Relaxed crystal structures

ZrSe2 (P-3m1), relaxed in HSE06+D3:
{"group": "P-3m1", "cell": {"a": 3.721, "c": 5.941}, "sites": [["Zr", "1a", 0, 0, 0], ["Se", "2d", "1/3", "2/3", 0.2654]]}

PtS2 (P-3m1), relaxed in HSE06+D3:
{"group": "P-3m1", "cell": {"a": 3.531, "c": 4.737}, "sites": [["Pt", "1a", 0, 0, 0], ["S", "2d", "1/3", "2/3", 0.2532]]}

PtS2 (R-3m), relaxed in HSE06+D3:
{"group": "R-3m", "cell": {"a": 3.494, "c": 15.89}, "sites": [["Pt", "3a", 0, 0, 0], ["S", "6c", 0, 0, 0.256]]}

GeAs2 (Pbam), relaxed in HSE06+D3:
{"group": "Pbam", "cell": {"a": 9.875, "b": 14.507, "c": 3.709}, "sites": [["Ge", "4g", 0.0795, 0.1336, 0], ["Ge", "4h", 0.2042, 0.7658, 0.5], ["As", "4g", 0.142, 0.2938, 0], ["As", "4g", 0.2207, 0.5345, 0], ["As", "4h", 0.0673, 0.9052, 0.5], ["As", "4h", 0.0962, 0.6102, 0.5]]}
